Relaxed structures from a DFT study of the etch step *ReCl4 + *Cl → ReCl5(g) (the Re is an adatom, and takes Cl from the terrace) on Re(0001) with 1.0 Cl per nm² on its terrace

They can include metastable forms and reference structures, such as a clean host or a free molecule. Learned potentials proposed many of the starting structures, and made any amorphous part.

A slab (5 Cl and 65 Re atoms), relaxed in r2SCAN+rVV10 with the first 32 atoms held:
70
Lattice="11.006 0 0 -5.503 9.5315 0 0 0 22.5" pbc="T T F"
Re 0 1.589 6
Re 2.752 1.589 6
Re 5.503 1.589 6
Re 8.255 1.589 6
Re -1.376 3.971 6
Re 1.376 3.971 6
Re 4.127 3.971 6
Re 6.879 3.971 6
Re -2.752 6.354 6
Re 0 6.354 6
Re 2.752 6.354 6
Re 5.503 6.354 6
Re -4.127 8.737 6
Re -1.376 8.737 6
Re 1.376 8.737 6
Re 4.127 8.737 6
Re 1.376 0.794 8.226
Re 4.127 0.794 8.226
Re 6.879 0.794 8.226
Re 9.63 0.794 8.226
Re 0 3.177 8.226
Re 2.752 3.177 8.226
Re 5.503 3.177 8.226
Re 8.255 3.177 8.226
Re -1.376 5.56 8.226
Re 1.376 5.56 8.226
Re 4.127 5.56 8.226
Re 6.879 5.56 8.226
Re -2.752 7.943 8.226
Re 0 7.943 8.226
Re 2.752 7.943 8.226
Re 5.503 7.943 8.226
Re -0.003 1.591 10.507
Re 2.745 1.585 10.504
Re 5.509 1.589 10.519
Re 8.256 1.59 10.511
Re 4.131 3.948 10.476
Re -1.377 3.968 10.512
Re 1.374 3.982 10.508
Re 6.876 3.965 10.51
Re -2.742 6.357 10.53
Re 2.742 6.352 10.548
Re 5.496 6.386 10.512
Re -4.138 8.733 10.519
Re -1.38 8.735 10.526
Re 1.382 8.724 10.487
Re 0.005 6.346 10.552
Re 4.133 8.722 10.562
Re 6.89 5.546 12.546
Re 1.379 0.791 12.589
Re 4.114 0.82 12.598
Re 6.85 0.813 12.572
Re 9.643 0.835 12.588
Re -0.005 3.188 12.587
Re 2.738 3.168 12.556
Re 5.505 3.193 12.631
Re 8.258 3.185 12.599
Re 4.186 5.521 12.628
Re -2.729 7.944 12.631
Re -0.013 7.941 12.607
Re 1.386 5.519 12.678
Re -1.381 5.568 12.656
Re 2.712 8.043 12.741
Re 5.551 7.959 12.713
Cl -1.395 7.153 14.625
Re 3.58 6.689 14.706
Cl 4.772 4.533 14.972
Cl 2.483 8.784 15.132
Cl 1.602 5.535 15.25
Cl 5.588 7.785 15.246

A slab (5 Cl and 65 Re atoms), relaxed in r2SCAN+rVV10 with the first 32 atoms held:
70
Lattice="11.006 0 0 -5.503 9.5315 0 0 0 22.5" pbc="T T F"
Re 0 1.589 6
Re 2.752 1.589 6
Re 5.503 1.589 6
Re 8.255 1.589 6
Re -1.376 3.971 6
Re 1.376 3.971 6
Re 4.127 3.971 6
Re 6.879 3.971 6
Re -2.752 6.354 6
Re 0 6.354 6
Re 2.752 6.354 6
Re 5.503 6.354 6
Re -4.127 8.737 6
Re -1.376 8.737 6
Re 1.376 8.737 6
Re 4.127 8.737 6
Re 1.376 0.794 8.226
Re 4.127 0.794 8.226
Re 6.879 0.794 8.226
Re 9.63 0.794 8.226
Re 0 3.177 8.226
Re 2.752 3.177 8.226
Re 5.503 3.177 8.226
Re 8.255 3.177 8.226
Re -1.376 5.56 8.226
Re 1.376 5.56 8.226
Re 4.127 5.56 8.226
Re 6.879 5.56 8.226
Re -2.752 7.943 8.226
Re 0 7.943 8.226
Re 2.752 7.943 8.226
Re 5.503 7.943 8.226
Re -0.004 1.591 10.508
Re 2.745 1.585 10.504
Re 5.509 1.588 10.519
Re 8.256 1.59 10.511
Re 4.131 3.947 10.476
Re -1.377 3.969 10.512
Re 1.374 3.982 10.509
Re 6.876 3.965 10.511
Re -2.742 6.358 10.529
Re 2.742 6.352 10.549
Re 5.496 6.386 10.512
Re -4.138 8.733 10.52
Re -1.38 8.735 10.526
Re 1.382 8.723 10.487
Re 0.004 6.346 10.552
Re 4.132 8.723 10.561
Re 6.89 5.547 12.545
Re 1.378 0.789 12.589
Re 4.113 0.82 12.598
Re 6.849 0.814 12.571
Re 9.643 0.835 12.589
Re -0.005 3.188 12.587
Re 2.738 3.168 12.556
Re 5.506 3.194 12.633
Re 8.258 3.186 12.599
Re 4.184 5.521 12.626
Re -2.729 7.944 12.631
Re -0.014 7.943 12.608
Re 1.384 5.519 12.679
Re -1.382 5.569 12.656
Re 2.713 8.044 12.742
Re 5.552 7.958 12.713
Cl -1.396 7.153 14.625
Re 3.576 6.683 14.705
Cl 4.734 4.508 14.969
Cl 2.497 8.788 15.13
Cl 1.589 5.544 15.25
Cl 5.592 7.764 15.247

A slab (5 Cl and 65 Re atoms), relaxed in r2SCAN+rVV10 with the first 32 atoms held:
70
Lattice="11.006 0 0 -5.503 9.5315 0 0 0 22.5" pbc="T T F"
Re 0 1.589 6
Re 2.752 1.589 6
Re 5.503 1.589 6
Re 8.255 1.589 6
Re -1.376 3.971 6
Re 1.376 3.971 6
Re 4.127 3.971 6
Re 6.879 3.971 6
Re -2.752 6.354 6
Re 0 6.354 6
Re 2.752 6.354 6
Re 5.503 6.354 6
Re -4.127 8.737 6
Re -1.376 8.737 6
Re 1.376 8.737 6
Re 4.127 8.737 6
Re 1.376 0.794 8.226
Re 4.127 0.794 8.226
Re 6.879 0.794 8.226
Re 9.63 0.794 8.226
Re 0 3.177 8.226
Re 2.752 3.177 8.226
Re 5.503 3.177 8.226
Re 8.255 3.177 8.226
Re -1.376 5.56 8.226
Re 1.376 5.56 8.226
Re 4.127 5.56 8.226
Re 6.879 5.56 8.226
Re -2.752 7.943 8.226
Re 0 7.943 8.226
Re 2.752 7.943 8.226
Re 5.503 7.943 8.226
Re 2.743 1.597 10.483
Re 5.504 1.589 10.51
Re 8.251 1.589 10.514
Re -1.368 3.964 10.51
Re 1.368 3.965 10.549
Re 6.879 3.968 10.506
Re 2.772 6.334 10.519
Re 5.493 6.347 10.518
Re -2.758 6.351 10.504
Re -0.014 6.363 10.48
Re -4.131 8.735 10.527
Re -1.372 8.742 10.517
Re 1.37 8.739 10.508
Re 4.134 8.743 10.531
Re -0.005 1.597 10.551
Re 4.117 3.986 10.557
Re 2.742 7.961 12.549
Re 1.365 0.784 12.606
Re 4.127 0.767 12.575
Re 6.886 0.793 12.599
Re 5.545 3.169 12.585
Re 8.262 3.167 12.587
Re -1.389 5.553 12.56
Re 1.373 5.635 12.648
Re 6.88 5.564 12.588
Re -2.737 7.919 12.598
Re 0.007 7.941 12.613
Re 5.514 7.96 12.63
Re 9.636 0.787 12.656
Re 2.816 3.096 12.733
Re -0.028 3.207 12.678
Re 4.17 5.592 12.711
Cl 5.498 9.51 14.624
Re 2.11 4.494 14.712
Cl 0.903 6.623 14.991
Cl 3.344 2.47 15.125
Cl 4.08 5.66 15.245
Cl 0.1 3.393 15.253

A molecule (5 Cl and 1 Re atoms, net moment 2 μB), relaxed in r2SCAN+rVV10:
6
pbc="F F F"
Re 0 0 0
Cl -0.365 -0.2 2.164
Cl 1.209 1.927 0.382
Cl 1.777 -0.936 -0.907
Cl -1.412 1.135 -1.257
Cl -1.209 -1.926 -0.382

A slab (5 Cl and 65 Re atoms), relaxed in r2SCAN+rVV10 with the first 32 atoms held:
70
Lattice="11.006 0 0 -5.503 9.5315 0 0 0 22.5" pbc="T T F"
Re 0 1.589 6
Re 2.752 1.589 6
Re 5.503 1.589 6
Re 8.255 1.589 6
Re -1.376 3.971 6
Re 1.376 3.971 6
Re 4.127 3.971 6
Re 6.879 3.971 6
Re -2.752 6.354 6
Re 0 6.354 6
Re 2.752 6.354 6
Re 5.503 6.354 6
Re -4.127 8.737 6
Re -1.376 8.737 6
Re 1.376 8.737 6
Re 4.127 8.737 6
Re 1.376 0.794 8.226
Re 4.127 0.794 8.226
Re 6.879 0.794 8.226
Re 9.63 0.794 8.226
Re 0 3.177 8.226
Re 2.752 3.177 8.226
Re 5.503 3.177 8.226
Re 8.255 3.177 8.226
Re -1.376 5.56 8.226
Re 1.376 5.56 8.226
Re 4.127 5.56 8.226
Re 6.879 5.56 8.226
Re -2.752 7.943 8.226
Re 0 7.943 8.226
Re 2.752 7.943 8.226
Re 5.503 7.943 8.226
Re -0.003 1.59 10.526
Re 2.752 1.578 10.511
Re 5.512 1.593 10.508
Re 8.256 1.595 10.514
Re 1.396 3.93 10.494
Re -1.366 3.977 10.546
Re 4.127 3.98 10.529
Re 6.885 3.97 10.514
Re 5.49 6.344 10.526
Re -2.752 6.351 10.526
Re -0.026 6.392 10.494
Re 2.76 6.359 10.547
Re -4.137 8.732 10.509
Re -1.384 8.743 10.511
Re 1.383 8.732 10.53
Re 4.112 8.731 10.526
Re 1.317 5.526 12.505
Re 1.373 0.763 12.604
Re 4.129 0.795 12.586
Re 6.876 0.815 12.589
Re 9.642 0.824 12.581
Re 2.78 3.139 12.606
Re 5.52 3.165 12.59
Re 8.294 3.2 12.594
Re 6.91 5.555 12.581
Re 5.478 7.928 12.576
Re -2.779 7.956 12.603
Re -0.019 7.986 12.607
Re 0.004 3.159 12.685
Re -1.389 5.573 12.687
Re 4.154 5.526 12.777
Re 2.736 7.984 12.78
Cl 1.573 3.702 14.735
Cl -0.144 6.667 14.738
Re 2.351 6.131 14.765
Cl 4.607 5.52 15.177
Cl 2.953 8.392 15.178
Cl 1.931 5.891 17.07

A slab (5 Cl and 65 Re atoms), relaxed in r2SCAN+rVV10 with the first 32 atoms held:
70
Lattice="11.006 0 0 -5.503 9.5315 0 0 0 22.5" pbc="T T F"
Re 0 1.589 6
Re 2.752 1.589 6
Re 5.503 1.589 6
Re 8.255 1.589 6
Re -1.376 3.971 6
Re 1.376 3.971 6
Re 4.127 3.971 6
Re 6.879 3.971 6
Re -2.752 6.354 6
Re 0 6.354 6
Re 2.752 6.354 6
Re 5.503 6.354 6
Re -4.127 8.737 6
Re -1.376 8.737 6
Re 1.376 8.737 6
Re 4.127 8.737 6
Re 1.376 0.794 8.226
Re 4.127 0.794 8.226
Re 6.879 0.794 8.226
Re 9.63 0.794 8.226
Re 0 3.177 8.226
Re 2.752 3.177 8.226
Re 5.503 3.177 8.226
Re 8.255 3.177 8.226
Re -1.376 5.56 8.226
Re 1.376 5.56 8.226
Re 4.127 5.56 8.226
Re 6.879 5.56 8.226
Re -2.752 7.943 8.226
Re 0 7.943 8.226
Re 2.752 7.943 8.226
Re 5.503 7.943 8.226
Re -0.003 1.585 10.519
Re 2.754 1.585 10.511
Re 5.507 1.588 10.517
Re 8.25 1.593 10.516
Re 1.379 3.941 10.5
Re -1.374 3.97 10.518
Re 4.124 3.978 10.523
Re 6.879 3.972 10.521
Re 2.758 6.35 10.541
Re 5.497 6.348 10.523
Re -2.756 6.353 10.509
Re 0 6.387 10.509
Re -4.126 8.736 10.506
Re -1.37 8.735 10.529
Re 4.123 8.728 10.508
Re 1.374 8.726 10.551
Re 1.389 0.779 12.61
Re 4.123 0.796 12.59
Re 6.866 0.816 12.605
Re 9.657 0.826 12.568
Re -0.028 3.175 12.634
Re 2.771 3.172 12.613
Re 5.497 3.175 12.593
Re 8.256 3.179 12.603
Re -1.4 5.555 12.576
Re 1.342 5.553 12.604
Re 6.885 5.555 12.594
Re -2.765 7.94 12.592
Re 5.503 7.957 12.581
Re 4.161 5.57 12.683
Re -0.046 7.934 12.716
Re 2.762 8.044 12.728
Cl 1.36 4.066 14.667
Re 1.98 6.615 14.798
Cl 4.203 5.733 15.114
Cl -0.23 7.55 15.112
Cl 2.778 8.839 15.069
Cl 1.853 6.306 17.131

A slab (5 Cl and 65 Re atoms), relaxed in r2SCAN+rVV10 with the first 32 atoms held:
70
Lattice="11.006 0 0 -5.503 9.5315 0 0 0 22.5" pbc="T T F"
Re 0 1.589 6
Re 2.752 1.589 6
Re 5.503 1.589 6
Re 8.255 1.589 6
Re -1.376 3.971 6
Re 1.376 3.971 6
Re 4.127 3.971 6
Re 6.879 3.971 6
Re -2.752 6.354 6
Re 0 6.354 6
Re 2.752 6.354 6
Re 5.503 6.354 6
Re -4.127 8.737 6
Re -1.376 8.737 6
Re 1.376 8.737 6
Re 4.127 8.737 6
Re 1.376 0.794 8.226
Re 4.127 0.794 8.226
Re 6.879 0.794 8.226
Re 9.63 0.794 8.226
Re 0 3.177 8.226
Re 2.752 3.177 8.226
Re 5.503 3.177 8.226
Re 8.255 3.177 8.226
Re -1.376 5.56 8.226
Re 1.376 5.56 8.226
Re 4.127 5.56 8.226
Re 6.879 5.56 8.226
Re -2.752 7.943 8.226
Re 0 7.943 8.226
Re 2.752 7.943 8.226
Re 5.503 7.943 8.226
Re 2.751 1.541 10.475
Re 0 1.601 10.532
Re 5.503 1.601 10.532
Re 8.254 1.584 10.515
Re -1.392 3.971 10.495
Re 1.358 3.986 10.535
Re 4.145 3.986 10.535
Re 6.895 3.971 10.495
Re 0.013 6.342 10.531
Re 5.49 6.342 10.531
Re -2.751 6.357 10.494
Re -4.13 8.733 10.526
Re -1.373 8.733 10.526
Re 1.375 8.739 10.509
Re 4.129 8.739 10.51
Re 2.752 6.343 10.565
Re 2.752 3.199 12.511
Re 1.372 0.821 12.63
Re 4.131 0.821 12.629
Re 6.896 0.781 12.595
Re 9.613 0.782 12.595
Re 8.254 3.171 12.584
Re -1.374 5.549 12.573
Re 6.878 5.549 12.573
Re -2.752 7.947 12.611
Re -0.011 7.965 12.585
Re 2.752 7.964 12.586
Re 5.515 7.965 12.585
Re -0.019 3.142 12.653
Re 5.523 3.142 12.653
Re 1.372 5.609 12.792
Re 4.132 5.608 12.793
Cl 1.012 2.534 14.836
Cl 4.49 2.534 14.836
Re 2.75 4.342 14.815
Cl 1.081 5.987 15.175
Cl 4.421 5.985 15.176
Cl 2.751 3.91 17.125
